Relaxed surfaces of BaH2O (Pnma)

Miller indices refer to the conventional cell with roughly a = 7.1 Å, b = 4.2 Å, c = 7.9 Å. A slab's termination, or an adsorbate's site, needn't be the most stable one. Unless it was free, the lattice is the bulk crystal's, which may come from another functional.

A (011) slab (12 Ba, 24 H and 12 O atoms), relaxed in r2SCAN:
48
Lattice="7.0273 0 0 0 8.7044 0 0 0 27.2109" pbc="T T F"
H 0.108 4.322 7.762
H 3.405 8.674 7.762
O 2.938 0.069 8.596
O 0.575 4.421 8.596
H 6.095 1.811 9.133
H 4.446 6.163 9.133
Ba 1.69 2.149 9.507
Ba 1.823 6.501 9.507
Ba 5.483 4.094 10.364
Ba 5.058 8.446 10.364
H 2.769 4.31 10.653
H 0.745 8.662 10.653
O 3.72 1.654 11.562
O 6.821 6.006 11.562
H 6.971 1.721 11.696
H 3.57 6.073 11.696
H 3.533 2.566 11.833
H 7.008 6.918 11.833
O 0.287 2.574 12.007
O 3.227 6.926 12.007
H 4.378 4.262 12.821
H 6.163 8.614 12.821
Ba 1.841 0.246 13.136
Ba 1.672 4.598 13.136
Ba 5.355 2.104 14.074
Ba 5.186 6.456 14.074
H 2.649 2.44 14.39
H 0.864 6.793 14.39
O 6.741 4.128 15.204
O 3.8 8.48 15.204
H 3.494 4.136 15.378
H 0.019 8.488 15.378
H 3.457 0.629 15.515
H 0.057 4.981 15.515
O 0.207 0.696 15.649
O 3.307 5.048 15.649
H 4.259 2.392 16.558
H 6.282 6.745 16.558
Ba 1.544 2.608 16.847
Ba 1.97 6.961 16.847
Ba 5.204 0.201 17.704
Ba 5.337 4.553 17.704
H 2.582 0.539 18.078
H 0.932 4.891 18.078
O 6.452 2.281 18.615
O 4.089 6.633 18.615
H 6.919 2.38 19.449
H 3.622 6.732 19.449

A (101) slab (24 Ba, 48 H and 24 O atoms), relaxed in r2SCAN:
96
Lattice="8.3497 0 0 0 10.3788 0 0 0 30.6535" pbc="T T F"
H 0.187 4.662 7.567
H 4.363 4.663 7.565
H 3.107 0.832 8.273
H 7.281 0.834 8.273
H 1.001 9.048 8.316
H 5.174 9.049 8.316
Ba 1.032 2.343 8.439
Ba 5.207 2.344 8.439
H 3.327 4.323 8.624
H 7.505 4.324 8.623
O 1.009 8.693 9.21
O 5.184 8.693 9.21
O 2.899 4.046 9.487
O 7.075 4.046 9.486
Ba 0.992 6.135 9.62
Ba 5.168 6.134 9.619
Ba 3.091 9.701 10.59
Ba 7.266 9.701 10.59
O 0.982 1.585 10.877
O 5.156 1.585 10.877
O 3.103 7.045 11.238
O 7.277 7.045 11.237
H 0.989 0.949 11.615
H 5.162 0.949 11.615
H 3.089 6.261 11.815
H 7.263 6.261 11.814
H 0.974 4.887 11.905
H 5.149 4.888 11.904
Ba 3.063 3.204 12.005
Ba 7.237 3.204 12.005
H 0.997 9.506 12.351
H 5.173 9.506 12.351
H 3.074 0.788 13.034
H 7.249 0.789 13.035
Ba 0.989 7.113 13.504
Ba 5.164 7.113 13.504
H 3.074 5.442 13.6
H 7.249 5.442 13.6
H 0.978 4.027 13.67
H 5.153 4.028 13.67
H 3.072 9.321 13.753
H 7.247 9.321 13.754
O 0.984 3.193 14.171
O 5.159 3.193 14.17
O 3.077 8.754 14.545
O 7.252 8.754 14.545
Ba 0.985 0.583 14.681
Ba 5.16 0.583 14.681
Ba 3.074 4.135 15.918
Ba 7.248 4.135 15.918
O 0.991 6.342 16.055
O 5.165 6.342 16.055
O 3.073 1.525 16.429
O 7.248 1.524 16.429
H 0.985 5.773 16.845
H 5.16 5.772 16.846
H 3.068 0.69 16.929
H 7.243 0.69 16.929
H 0.988 9.654 16.999
H 5.163 9.654 16.999
Ba 3.078 7.983 17.096
Ba 7.252 7.983 17.097
H 0.988 3.931 17.563
H 5.163 3.931 17.563
H 3.088 5.588 18.249
H 7.263 5.588 18.249
Ba 0.979 1.515 18.594
Ba 5.154 1.515 18.594
H 3.065 10.209 18.695
H 7.24 10.21 18.695
H 1.004 8.837 18.785
H 5.179 8.837 18.785
H 3.082 3.773 18.985
H 7.255 3.773 18.985
O 1.02 8.052 19.362
O 5.195 8.052 19.362
O 3.074 3.134 19.721
O 7.248 3.134 19.721
Ba 1.008 5.397 20.01
Ba 5.183 5.397 20.01
Ba 3.085 8.963 20.979
Ba 7.26 8.963 20.979
O 0.818 0.673 21.112
O 4.993 0.673 21.112
O 3.101 6.405 21.39
O 7.276 6.405 21.39
H 1.249 0.395 21.976
H 5.424 0.395 21.976
Ba 3.126 2.376 22.159
Ba 7.301 2.376 22.159
H 1.026 3.886 22.326
H 5.201 3.887 22.326
H 3.092 6.049 22.284
H 7.266 6.049 22.284
H 2.28 0.057 23.031
H 6.455 0.057 23.032

A (111) slab (16 Ba, 32 H and 16 O atoms), relaxed in r2SCAN:
64
Lattice="8.1739 0 0 2.1323 8.4392 0 0 0 29.333" pbc="T T F"
H 2.995 3.832 7.932
H 7.907 6.371 8.251
H 0.835 1.595 8.651
O 2.906 4.022 8.871
H 6.784 7.064 9.324
Ba 9.142 8.426 9.427
Ba 8.467 4.099 9.463
O 5.943 2.219 9.915
H 5.74 3.158 10.036
O 6.377 7.618 10.032
Ba 3.195 1.581 10.183
Ba 4.146 5.844 10.246
H 3.308 8.263 10.791
H 6.407 4.739 11.06
O 9.594 5.907 11.082
H 0.596 1.69 11.265
H 9.724 6.722 11.597
H 3.93 3.678 11.736
O 0.797 2.502 11.76
H 6.961 0.119 12.024
Ba 7.083 6.88 12.573
Ba 6.238 2.596 12.715
O 3.783 0.82 12.938
H 4.517 5.144 12.885
O 4.386 6.083 13.109
H 3.603 1.727 13.237
Ba 1.914 4.288 13.385
Ba 1.091 0.02 13.48
H 9.415 6.755 14.065
O 7.386 4.414 14.313
H 4.252 3.279 14.401
H 6.659 0.145 14.537
H 7.557 5.241 14.796
H 1.79 2.107 14.932
O 6.83 0.972 15.02
H 6.932 7.071 15.268
Ba 4.127 1.099 15.948
Ba 4.95 5.366 15.853
H 2.438 3.659 16.096
O 3.788 7.742 16.224
H 1.525 0.242 16.448
O 2.258 4.566 16.395
Ba 7.977 2.791 16.618
Ba 9.265 6.945 16.76
H 7.254 5.268 17.309
H 2.112 1.708 17.597
O 5.245 2.884 17.573
H 6.624 7.103 17.736
H 5.445 3.697 18.068
H 7.808 0.648 18.273
O 6.754 7.918 18.251
H 4.866 5.562 18.542
Ba 4.028 7.981 19.087
Ba 2.846 3.805 19.15
H 8.476 2.228 19.297
O 1.797 6.208 19.301
O 8.273 3.167 19.418
Ba 5.749 1.288 19.87
Ba 7.206 5.399 19.906
H 9.564 6.761 20.009
O 3.136 1.364 20.462
H 5.206 3.791 20.682
H 8.441 7.455 21.082
H 3.046 1.554 21.401

A (210) slab (16 Ba, 32 H and 16 O atoms), relaxed in r2SCAN:
64
Lattice="7.6379 0 0 0 10.9133 0 0 0 25.0745" pbc="T T F"
H 2.349 1.517 7.818
H 1.47 6.974 7.818
Ba 0.947 4.101 8.082
Ba 2.872 9.557 8.082
O 1.469 1.324 8.179
O 2.35 6.78 8.179
H 4.321 0.75 8.366
H 7.136 6.207 8.366
H 3.467 3.619 8.462
H 0.352 9.075 8.462
H 5.442 3.085 8.7
H 6.015 8.541 8.7
O 6.339 3.201 9.059
O 5.118 8.658 9.059
Ba 6.803 0.432 9.158
Ba 4.654 5.888 9.158
Ba 3.031 1.845 10.529
Ba 0.788 7.302 10.529
O 1.366 4.458 10.662
H 2.334 4.577 10.655
O 2.453 9.914 10.662
H 1.485 10.034 10.655
H 4.126 4.188 11.178
H 7.33 9.645 11.178
H 0.494 1.363 11.256
H 3.325 6.819 11.256
O 5.238 0.953 11.658
Ba 6.675 3.58 11.74
O 6.219 6.41 11.658
Ba 4.782 9.036 11.74
H 6.15 0.825 11.96
H 5.307 6.282 11.96
H 1.488 2.369 13.115
H 2.331 7.825 13.115
Ba 2.856 5.071 13.334
Ba 0.963 10.528 13.334
O 2.4 2.241 13.417
O 1.419 7.697 13.417
H 7.144 1.831 13.819
H 4.313 7.288 13.819
H 0.307 4.463 13.896
H 3.511 9.919 13.896
H 6.153 4.073 14.42
O 5.185 4.193 14.412
H 5.304 9.53 14.42
O 6.272 9.65 14.412
Ba 4.607 1.349 14.545
Ba 6.85 6.805 14.545
Ba 0.835 2.762 15.916
Ba 2.984 8.219 15.916
O 2.52 5.449 16.016
O 1.299 10.906 16.016
H 2.196 0.109 16.374
H 1.623 5.566 16.374
H 7.286 5.032 16.613
H 4.171 10.489 16.613
H 3.317 2.444 16.708
H 0.502 7.901 16.708
O 6.169 1.87 16.896
O 5.288 7.327 16.896
Ba 4.765 4.55 16.993
Ba 6.691 10.007 16.993
H 5.289 1.677 17.256
H 6.168 7.134 17.256

A (102) slab (16 Ba, 32 H and 16 O atoms), relaxed in r2SCAN:
64
Lattice="4.1748 0 0 0 15.9959 0 0 0 30.077" pbc="T T F"
H 1.044 13.519 7.866
H 3.131 10.224 8.584
O 1.044 13.573 8.826
H 1.044 4.414 9.228
O 1.044 1.039 9.553
H 3.131 9.182 9.687
Ba 3.131 2.844 9.944
Ba 1.044 11.198 9.89
Ba 3.131 14.905 9.926
Ba 1.044 6.892 10.213
H 1.044 0.708 10.468
O 3.131 8.615 10.513
H 3.131 5.415 10.856
H 1.044 4.123 11.292
O 3.131 12.556 11.284
H 1.044 15.133 11.682
H 3.131 0.981 11.799
H 3.131 11.923 12.022
O 1.044 3.518 12.053
H 1.044 10.573 12.466
O 1.044 7.051 12.77
H 3.131 15.377 13.044
Ba 3.131 8.998 13.177
Ba 1.044 1.233 13.421
Ba 3.131 4.911 13.407
Ba 1.044 13.196 13.438
H 1.044 6.782 13.703
H 3.131 11.614 14.029
O 3.131 15.096 13.975
H 1.044 10.344 14.555
O 3.131 2.671 14.816
H 1.044 5.263 15.039
H 3.131 7.086 15.038
O 1.044 9.678 15.261
H 3.131 2.005 15.522
H 1.044 0.735 16.048
O 1.044 13.249 16.102
H 3.131 5.567 16.374
Ba 3.131 15.149 16.639
Ba 1.044 7.438 16.67
Ba 3.131 11.116 16.656
Ba 1.044 3.351 16.9
H 1.044 12.968 17.033
O 3.131 5.298 17.307
H 3.131 1.776 17.611
O 3.131 8.831 18.024
H 1.044 0.425 18.055
H 1.044 11.368 18.278
H 3.131 13.212 18.395
H 3.131 8.226 18.785
O 1.044 15.788 18.793
H 1.044 6.934 19.221
O 1.044 3.734 19.564
H 3.131 11.641 19.609
Ba 3.131 5.456 19.864
Ba 1.044 9.505 20.133
Ba 3.131 1.151 20.187
Ba 1.044 13.44 20.151
H 1.044 3.166 20.39
O 3.131 11.31 20.524
H 3.131 7.935 20.849
O 3.131 14.772 21.251
H 1.044 2.125 21.492
H 3.131 14.825 22.211
